Relaxed point defects in Cu2Ti3Ta2O13 (C2/c)

Each is one defect in a periodic cell, named by the atoms that it adds and removes. Nearby atoms may have rearranged, and its site needn't be the most stable one. Unless it was free, the lattice is the bulk crystal's, which may come from another functional.

One O vacancy (Cu16O103Ta16Ti24), relaxed in r2SCAN+U:
159
Lattice="-0.9163 9.3556 -5.3855 0 18.7112 0 16.2351 11.6945 -5.5775" pbc="T T T"
O 13.951 19.007 -9.58
Ta 12.229 19.819 -9.617
O 13.876 23.536 -9.636
Ta 12.215 24.456 -9.6
O 13.856 28.26 -9.562
Ta 12.186 29.156 -9.606
O 13.857 32.974 -9.626
Ta 12.181 33.851 -9.615
O 10.339 20.789 -9.157
O 10.308 25.45 -9.154
O 10.305 30.134 -9.158
O 10.298 34.82 -9.162
O 8.899 18.45 -8.51
O 8.896 23.121 -8.506
O 8.89 27.795 -8.506
O 8.884 32.476 -8.512
O 12.885 16.502 -8.392
O 12.953 21.163 -8.375
O 12.911 25.822 -8.377
O 12.886 30.514 -8.377
Ti 7.205 22.212 -8.171
Cu 14.949 24.562 -8.19
Ti 7.179 26.885 -8.163
Cu 14.922 29.276 -8.184
Cu 14.922 33.986 -8.218
Cu 14.946 19.873 -8.051
O 11.555 18.967 -7.818
O 11.536 23.619 -7.813
O 11.528 28.306 -7.808
O 11.507 32.991 -7.826
Ti 9.778 15.222 -7.565
Ti 9.805 19.908 -7.57
Ti 9.792 24.586 -7.555
Ti 9.782 29.259 -7.552
O 8.121 16.104 -7.158
O 8.141 20.78 -7.154
O 8.132 25.458 -7.152
O 8.121 30.134 -7.157
O 14.228 32.62 -6.994
Ta 12.598 17.584 -6.898
Ta 12.641 22.278 -6.909
O 14.306 23.191 -6.9
O 16.002 25.627 -6.921
Ta 12.644 26.965 -6.923
O 14.31 27.883 -6.877
O 16.004 30.326 -6.901
Ta 12.624 31.656 -6.923
O 14.276 18.448 -6.81
O 6.726 13.762 -6.504
O 10.753 16.645 -6.457
O 6.739 18.44 -6.501
O 10.776 21.323 -6.463
O 6.742 23.12 -6.499
O 10.774 26.01 -6.464
O 6.722 27.797 -6.496
O 10.753 30.68 -6.463
Ti 5.064 12.902 -6.1
Ti 5.075 17.571 -6.106
Ti 5.094 22.223 -6.088
Ti 5.055 26.925 -6.087
O 3.325 11.924 -5.841
O 9.346 14.305 -5.82
O 3.333 16.612 -5.849
O 9.356 18.983 -5.817
O 3.354 21.298 -5.83
O 9.352 23.664 -5.814
O 3.306 25.984 -5.836
O 9.352 28.342 -5.819
O 13.376 11.611 -5.681
O 13.33 16.23 -5.672
O 13.368 20.933 -5.68
O 13.35 25.621 -5.691
Cu 15.377 12.878 -5.62
Cu -0.087 26.89 -5.605
Ti 7.657 10.523 -5.481
Cu -0.089 12.867 -5.465
Ti 7.667 15.199 -5.483
Cu 15.384 17.488 -5.475
Cu -0.061 17.581 -5.471
Ti 7.689 19.858 -5.486
Cu 15.388 22.211 -5.494
Ti 7.671 24.551 -5.477
Cu 15.416 26.916 -5.503
Cu -0.062 22.292 -5.437
O 1.951 14.128 -5.279
O 1.976 18.82 -5.278
O 1.975 23.52 -5.262
O 1.909 28.181 -5.281
O 5.97 16.1 -5.151
O 5.969 11.427 -5.147
O 11.982 13.792 -5.117
O 11.971 18.468 -5.099
O 5.974 20.781 -5.144
O 11.988 23.148 -5.117
O 5.962 25.466 -5.145
O 12.016 27.835 -5.111
Ti 10.262 12.818 -4.859
Ti 10.262 22.166 -4.852
Ti 10.269 26.861 -4.857
Ti 10.256 17.484 -4.828
O 4.524 9.096 -4.498
O 8.592 11.959 -4.458
O 4.551 13.755 -4.501
O 8.578 16.64 -4.457
O 4.556 18.439 -4.499
O 8.585 21.32 -4.463
O 4.564 23.125 -4.493
O 8.59 26.006 -4.465
O 0.909 7.313 -4.075
Ta 2.645 12.761 -4.055
O 1.005 16.565 -4.094
Ta 2.631 8.125 -4.039
O 0.984 11.842 -4.019
O -0.687 14.111 -4.039
Ta 2.675 17.462 -4.049
O -0.687 18.828 -4.039
O 1.004 21.28 -4.029
Ta 2.681 22.156 -4.041
O -0.687 23.545 -4.039
O 7.187 9.624 -3.811
O 7.198 14.299 -3.812
O 7.194 18.98 -3.807
O 7.186 23.667 -3.806
Ti 5.514 10.481 -3.416
Ti 5.523 15.146 -3.428
Ti 5.52 19.828 -3.418
Ti 5.503 24.518 -3.423
O 3.76 6.785 -3.16
O 3.795 11.454 -3.152
O 3.807 16.129 -3.17
O 3.789 20.808 -3.153
Cu 0.361 5.866 -2.767
Ti 8.111 8.179 -2.795
Cu 0.393 15.15 -2.795
Cu 0.389 19.872 -2.776
Ti 8.1 22.21 -2.793
O 2.401 9.272 -2.589
Cu 0.398 10.54 -2.65
O 2.446 13.891 -2.597
O 2.409 18.593 -2.589
O 2.429 23.281 -2.578
O 6.424 7.297 -2.457
O 6.425 16.644 -2.45
O 6.421 21.322 -2.456
O 6.435 11.966 -2.448
O 5.004 4.961 -1.805
O 5.024 9.631 -1.807
O 5.023 14.308 -1.812
O 5.002 18.982 -1.808
O 1.501 16.109 -1.459
O 1.467 6.832 -1.393
O -0.228 9.275 -1.369
Ta 3.179 15.244 -1.371
Ta 3.137 19.939 -1.362
O 1.472 20.851 -1.37
O -0.225 4.577 -1.349
Ta 3.133 5.915 -1.348
Ta 3.153 10.607 -1.346
O 1.549 11.57 -1.275
